Relaxed point defects in GaAlO3 (R3c)

Each is one defect in a periodic cell, named by the atoms that it adds and removes. Nearby atoms may have rearranged, and its site needn't be the most stable one. Unless it was free, the lattice is the bulk crystal's, which may come from another functional.

One interstitial F atom (Al16FGa16O48, charge -1), relaxed in r2SCAN:
81
Lattice="-4.8731 -8.4405 0 -9.7463 0 0 -4.8731 -2.8135 -8.7912" pbc="T T T"
Ga -14.627 -8.441 -8.471
Ga -9.746 -8.44 -8.541
Ga -12.18 -4.225 -8.471
Ga -7.307 -4.214 -8.471
O -8.802 -9.934 -7.757
O -16.404 -8.544 -7.778
O -11.51 -8.51 -7.755
O -8.926 -6.875 -7.755
O -11.201 -5.712 -7.778
O -6.509 -2.621 -7.778
O -13.673 -9.926 -7.733
O -13.807 -6.865 -7.739
O -6.352 -5.712 -7.738
O -13.953 -4.302 -7.738
O -9.07 -4.295 -7.732
O -11.369 -2.656 -7.732
Al -7.309 -7.059 -6.847
Al -12.162 -7.021 -6.848
Al -9.746 -2.813 -6.824
Al -4.895 -2.801 -6.848
Ga -17.06 -9.852 -6.29
Ga -12.185 -9.843 -6.29
Ga -14.62 -5.627 -6.26
Ga -9.742 -5.629 -6.289
O -10.42 -9.899 -5.555
O -8.147 -8.297 -5.556
O -15.627 -7.255 -5.638
O -10.673 -7.128 -5.554
O -12.707 -5.688 -5.636
O -5.781 -3.941 -5.64
O -15.297 -9.947 -5.545
O -12.995 -8.269 -5.547
O -7.973 -5.716 -5.545
O -10.542 -4.056 -5.546
O -13.146 -2.9 -5.545
O -8.275 -2.882 -5.545
Al -14.618 -8.46 -4.626
Al -9.746 -8.441 -4.636
Al -12.165 -4.21 -4.625
Al -7.328 -4.211 -4.625
F -4.876 -5.624 -4.403
Ga -12.171 -7.037 -4.105
Ga -7.32 -7.042 -4.106
Ga -9.747 -2.812 -4.085
Ga -4.877 -2.8 -4.107
O -11.221 -8.536 -3.351
O -6.351 -8.515 -3.35
O -9.092 -7.113 -3.351
O -4.053 -1.228 -3.351
O -11.379 -5.46 -3.348
O -8.835 -4.288 -3.344
O -11.48 -2.863 -3.343
O -6.635 -2.902 -3.348
O -8.925 -1.286 -3.342
O -13.842 -7.279 -3.216
O -6.695 -5.472 -3.213
O -3.83 -4.127 -3.215
Al -4.874 -5.626 -2.572
Al -9.757 -5.625 -2.44
Al -7.305 -1.416 -2.44
Al -2.43 -1.398 -2.44
Ga -14.598 -8.448 -1.859
Ga -9.746 -8.441 -1.9
Ga -12.19 -4.198 -1.857
Ga -7.327 -4.237 -1.856
O -7.984 -8.511 -1.158
O -10.569 -6.881 -1.159
O -5.69 -6.87 -1.16
O -13.136 -5.713 -1.159
O -5.542 -4.301 -1.158
O -5.815 -1.493 -1.157
O -12.834 -8.563 -1.108
O -8.309 -5.708 -1.107
O -10.432 -4.297 -1.138
O -8.122 -2.665 -1.139
O -3.225 -2.612 -1.108
O -10.689 -1.481 -1.138
Al -12.188 -7.04 -0.253
Al -7.312 -7.026 -0.253
Al -4.865 -2.816 -0.252
Al -9.747 -2.814 -0.227

One interstitial F atom (Al16FGa16O48, charge +1), loosely relaxed in r2SCAN:
81
Lattice="-4.8731 -8.4405 0 -9.7463 0 0 -4.8731 -2.8135 -8.7912" pbc="T T T"
Ga -9.713 -8.452 -8.461
Ga -14.59 -8.461 -8.44
Ga -12.166 -4.24 -8.422
Ga -7.295 -4.224 -8.434
O -9.115 -4.362 -7.819
O -13.619 -9.944 -7.682
O -8.757 -9.927 -7.719
O -16.345 -8.544 -7.7
O -11.488 -8.502 -7.733
O -13.792 -6.878 -7.72
O -8.915 -6.899 -7.72
O -11.221 -5.729 -7.717
O -6.347 -5.711 -7.683
O -13.933 -4.322 -7.705
O -11.367 -2.658 -7.713
O -6.432 -2.624 -7.74
Al -9.768 -2.865 -6.891
Al -7.292 -7.077 -6.802
Al -12.173 -7.019 -6.801
Al -4.826 -2.811 -6.839
Ga -12.073 -9.744 -6.306
Ga -9.736 -5.666 -6.28
Ga -16.987 -9.868 -6.243
Ga -14.596 -5.644 -6.246
O -8.198 -3.453 -6.075
O -15.185 -9.994 -5.499
O -10.329 -9.938 -5.52
O -12.966 -8.254 -5.519
O -8.07 -8.341 -5.499
O -15.538 -7.138 -5.501
O -10.676 -7.14 -5.512
O -7.982 -5.859 -5.5
O -12.825 -5.713 -5.518
O -10.512 -4.08 -5.504
O -5.656 -4.058 -5.46
O -13.068 -2.931 -5.545
O -7.884 -2.532 -4.955
Al -7.311 -4.394 -4.691
Al -14.569 -8.45 -4.597
Al -9.705 -8.446 -4.602
Al -12.126 -4.255 -4.609
Ga -12.156 -7.043 -4.058
Ga -4.715 -2.817 -4.149
Ga -7.277 -7.09 -4.042
Ga -9.741 -2.797 -3.979
O -11.215 -8.54 -3.311
O -6.327 -8.55 -3.307
O -13.924 -7.112 -3.316
O -9.047 -7.138 -3.303
O -11.336 -5.475 -3.316
O -6.492 -5.432 -3.32
O -8.718 -4.298 -3.325
O -3.89 -4.31 -3.327
O -11.497 -2.909 -3.31
O -4.037 -1.261 -3.308
O -8.92 -1.216 -3.236
F -6.441 -2.801 -3.129
Al -9.728 -5.65 -2.408
Al -4.847 -5.627 -2.421
Al -2.418 -1.429 -2.384
Al -7.315 -1.314 -2.31
Ga -9.719 -8.449 -1.851
Ga -12.158 -4.236 -1.853
Ga -14.625 -8.439 -1.839
Ga -7.328 -4.288 -1.778
O -12.859 -8.515 -1.078
O -7.956 -8.541 -1.113
O -10.541 -6.885 -1.108
O -5.675 -6.859 -1.136
O -8.264 -5.755 -1.108
O -13.119 -5.713 -1.122
O -10.385 -4.315 -1.126
O -5.54 -4.305 -1.143
O -8.092 -2.668 -1.131
O -3.228 -2.675 -1.134
O -10.687 -1.503 -1.099
O -5.831 -1.47 -1.105
Al -7.281 -7.061 -0.219
Al -12.166 -7.029 -0.203
Al -9.736 -2.827 -0.203
Al -4.859 -2.834 -0.244

One interstitial F atom (Al16FGa16O48, charge +3), loosely relaxed in r2SCAN:
81
Lattice="-4.8731 -8.4405 0 -9.7463 0 0 -4.8731 -2.8135 -8.7912" pbc="T T T"
Ga -9.828 -8.474 -8.466
Ga -12.219 -4.218 -8.506
Ga -7.37 -4.168 -8.482
Ga -14.592 -8.43 -8.407
O -8.821 -9.923 -7.761
O -16.44 -8.422 -7.823
O -8.888 -6.903 -7.838
O -6.478 -5.764 -7.845
O -9.127 -4.313 -7.761
O -6.541 -2.636 -7.762
O -13.698 -9.935 -7.737
O -11.558 -8.529 -7.738
O -13.837 -6.827 -7.687
O -11.254 -5.705 -7.747
O -13.992 -4.308 -7.737
O -11.431 -2.634 -7.741
Al -12.193 -7.039 -6.868
Al -9.789 -2.811 -6.87
Al -4.94 -2.806 -6.887
Al -7.352 -7.012 -6.706
Ga -17.129 -9.815 -6.327
Ga -12.245 -9.84 -6.295
Ga -14.635 -5.621 -6.26
Ga -9.781 -5.609 -6.313
O -15.363 -9.92 -5.577
O -10.481 -9.881 -5.577
O -13.066 -8.262 -5.569
O -10.737 -7.096 -5.57
O -5.76 -4.056 -5.595
O -10.579 -4.049 -5.584
O -8.305 -2.904 -5.562
O -13.261 -2.842 -5.576
O -8.158 -8.267 -5.542
O -15.617 -7.091 -5.535
O -12.874 -5.664 -5.468
O -8.046 -5.714 -5.544
Al -12.226 -4.086 -4.924
Al -14.69 -8.443 -4.643
Al -9.781 -8.397 -4.643
Al -7.35 -4.25 -4.643
Ga -12.283 -7.125 -4.177
Ga -5.053 -2.671 -4.18
Ga -9.662 -2.808 -4.133
Ga -7.347 -7.051 -4.022
O -11.527 -2.856 -3.552
O -11.27 -8.497 -3.366
O -13.986 -7.081 -3.352
O -11.14 -5.562 -3.36
F -4.336 -4.27 -3.422
O -6.722 -2.88 -3.364
O -4.108 -1.256 -3.359
O -8.975 -1.221 -3.37
O -6.4 -8.568 -3.348
O -9.104 -7.115 -3.319
O -6.562 -5.474 -3.332
O -8.831 -4.304 -3.323
O -11.96 -4.535 -3.023
Al -4.954 -5.659 -2.391
Al -7.359 -1.389 -2.446
Al -2.508 -1.439 -2.407
Al -9.627 -5.643 -2.296
Ga -14.674 -8.47 -1.894
Ga -9.785 -8.441 -1.892
Ga -7.316 -4.192 -1.888
O -12.907 -8.54 -1.168
O -8.021 -8.534 -1.151
O -5.718 -6.892 -1.151
O -13.162 -5.732 -1.174
O -3.307 -2.668 -1.177
O -10.75 -1.529 -1.171
O -5.877 -1.475 -1.171
O -10.57 -6.871 -1.125
O -8.241 -5.693 -1.102
O -10.374 -4.316 -1.074
O -5.573 -4.319 -1.137
O -8.138 -2.641 -1.15
Ga -12.192 -4.227 -0.644
Al -12.218 -7.095 -0.28
Al -4.955 -2.787 -0.277
Al -7.335 -7.049 -0.246
Al -9.723 -2.782 -0.242

One interstitial F atom (Al16FGa16O48, atomic moments summing to 0.9 μB), loosely relaxed in r2SCAN:
81
Lattice="-4.8731 -8.4405 0 -9.7463 0 0 -4.8731 -2.8135 -8.7912" pbc="T T T"
Ga -14.625 -8.447 -8.475
Ga -9.746 -8.436 -8.499
Ga -12.176 -4.225 -8.48
Ga -7.308 -4.219 -8.474
O -8.795 -9.929 -7.753
O -16.396 -8.532 -7.764
O -11.51 -8.52 -7.75
O -8.923 -6.87 -7.75
O -11.2 -5.712 -7.782
O -6.5 -2.639 -7.76
O -13.669 -9.931 -7.732
O -13.802 -6.867 -7.748
O -6.349 -5.712 -7.739
O -13.951 -4.299 -7.747
O -9.066 -4.299 -7.739
O -11.373 -2.654 -7.741
Al -12.155 -7.023 -6.86
Al -4.88 -2.803 -6.85
Al -7.309 -7.047 -6.843
Al -9.744 -2.818 -6.834
Ga -17.059 -9.851 -6.294
Ga -12.186 -9.843 -6.289
Ga -14.592 -5.636 -6.31
Ga -9.735 -5.627 -6.295
O -10.417 -9.913 -5.555
O -15.597 -7.222 -5.612
O -10.668 -7.129 -5.563
O -12.712 -5.685 -5.646
O -10.536 -4.054 -5.552
O -5.751 -3.99 -5.598
O -15.298 -9.948 -5.549
O -12.994 -8.266 -5.546
O -8.129 -8.29 -5.548
O -7.969 -5.719 -5.537
O -13.15 -2.9 -5.548
O -8.266 -2.885 -5.541
Al -14.617 -8.482 -4.637
Al -9.741 -8.438 -4.638
Al -12.155 -4.205 -4.65
Al -7.341 -4.218 -4.609
F -14.579 -5.645 -4.371
Ga -12.142 -7.033 -4.13
Ga -7.333 -7.042 -4.085
Ga -9.751 -2.815 -4.09
Ga -4.891 -2.767 -4.106
O -11.226 -8.532 -3.358
O -11.39 -5.453 -3.352
O -11.499 -2.874 -3.35
O -4.056 -1.222 -3.351
O -6.346 -8.512 -3.345
O -13.856 -7.242 -3.251
O -9.099 -7.113 -3.347
O -8.835 -4.285 -3.34
O -6.64 -2.9 -3.348
O -8.936 -1.264 -3.344
O -6.676 -5.471 -3.212
O -3.871 -4.14 -3.245
Al -4.906 -5.614 -2.466
Al -9.76 -5.625 -2.438
Al -7.306 -1.411 -2.444
Al -2.439 -1.4 -2.442
Ga -14.623 -8.464 -1.85
Ga -9.75 -8.435 -1.893
Ga -12.178 -4.208 -1.862
Ga -7.341 -4.231 -1.85
O -7.982 -8.518 -1.154
O -10.576 -6.875 -1.159
O -5.685 -6.876 -1.151
O -13.146 -5.706 -1.161
O -5.823 -1.487 -1.16
O -12.851 -8.541 -1.135
O -8.307 -5.711 -1.109
O -10.428 -4.301 -1.143
O -5.552 -4.305 -1.146
O -8.126 -2.652 -1.146
O -3.239 -2.632 -1.132
O -10.704 -1.495 -1.143
Al -12.19 -7.035 -0.252
Al -4.869 -2.813 -0.252
Al -7.316 -7.03 -0.246
Al -9.748 -2.818 -0.243

One interstitial F atom (Al16FGa16O48, charge +2, atomic moments summing to 0.9 μB), loosely relaxed in r2SCAN:
81
Lattice="-4.8731 -8.4405 0 -9.7463 0 0 -4.8731 -2.8135 -8.7912" pbc="T T T"
Ga -9.816 -8.474 -8.457
Ga -12.22 -4.216 -8.493
Ga -7.37 -4.175 -8.499
Ga -14.599 -8.437 -8.411
O -6.469 -5.757 -7.861
O -16.444 -8.421 -7.842
O -8.904 -6.889 -7.834
O -6.542 -2.641 -7.761
O -13.685 -9.937 -7.74
O -8.822 -9.931 -7.74
O -11.56 -8.527 -7.742
O -13.834 -6.832 -7.691
O -11.256 -5.7 -7.743
O -13.997 -4.31 -7.735
O -9.127 -4.303 -7.75
O -11.433 -2.639 -7.729
Al -12.191 -7.031 -6.857
Al -4.941 -2.811 -6.877
Al -9.79 -2.799 -6.847
Al -7.35 -7.008 -6.749
Ga -17.127 -9.832 -6.296
Ga -12.249 -9.839 -6.296
Ga -9.791 -5.599 -6.295
Ga -14.616 -5.61 -6.247
O -15.341 -9.878 -5.624
O -10.485 -9.881 -5.58
O -13.058 -8.254 -5.566
O -8.152 -8.264 -5.554
O -15.615 -7.077 -5.552
O -10.721 -7.116 -5.597
O -5.768 -4.053 -5.59
O -10.585 -4.04 -5.557
O -13.269 -2.859 -5.564
O -8.042 -5.709 -5.549
O -12.862 -5.649 -5.463
O -8.316 -2.89 -5.546
Al -12.216 -4.056 -4.792
Al -14.693 -8.434 -4.651
Al -9.774 -8.396 -4.643
Al -7.367 -4.233 -4.639
Ga -12.275 -7.127 -4.164
Ga -5.055 -2.661 -4.18
Ga -9.722 -2.797 -4.095
Ga -7.339 -7.033 -4.048
O -11.548 -2.717 -3.587
O -11.266 -8.522 -3.367
O -6.389 -8.519 -3.354
O -13.986 -7.07 -3.352
O -11.125 -5.764 -3.361
F -4.332 -4.24 -3.398
O -6.723 -2.876 -3.36
O -8.972 -1.208 -3.369
O -4.118 -1.242 -3.361
O -9.08 -7.129 -3.322
O -6.559 -5.461 -3.334
O -8.835 -4.3 -3.323
O -11.981 -4.716 -3.051
Al -2.484 -1.436 -2.456
Al -4.956 -5.656 -2.385
Al -7.36 -1.388 -2.443
Al -9.634 -5.657 -2.317
Ga -14.672 -8.459 -1.903
Ga -9.783 -8.448 -1.892
Ga -7.324 -4.192 -1.89
O -12.904 -8.536 -1.159
O -8.015 -8.54 -1.159
O -3.312 -2.661 -1.185
O -10.742 -1.519 -1.173
O -5.877 -1.48 -1.161
O -10.556 -6.887 -1.092
O -5.724 -6.893 -1.147
O -13.2 -5.752 -1.132
O -8.243 -5.698 -1.112
O -10.358 -4.319 -1.095
O -5.58 -4.312 -1.137
O -8.141 -2.638 -1.144
Ga -12.183 -4.239 -0.803
Al -12.214 -7.092 -0.254
Al -4.95 -2.792 -0.261
Al -7.337 -7.053 -0.249
Al -9.734 -2.783 -0.237
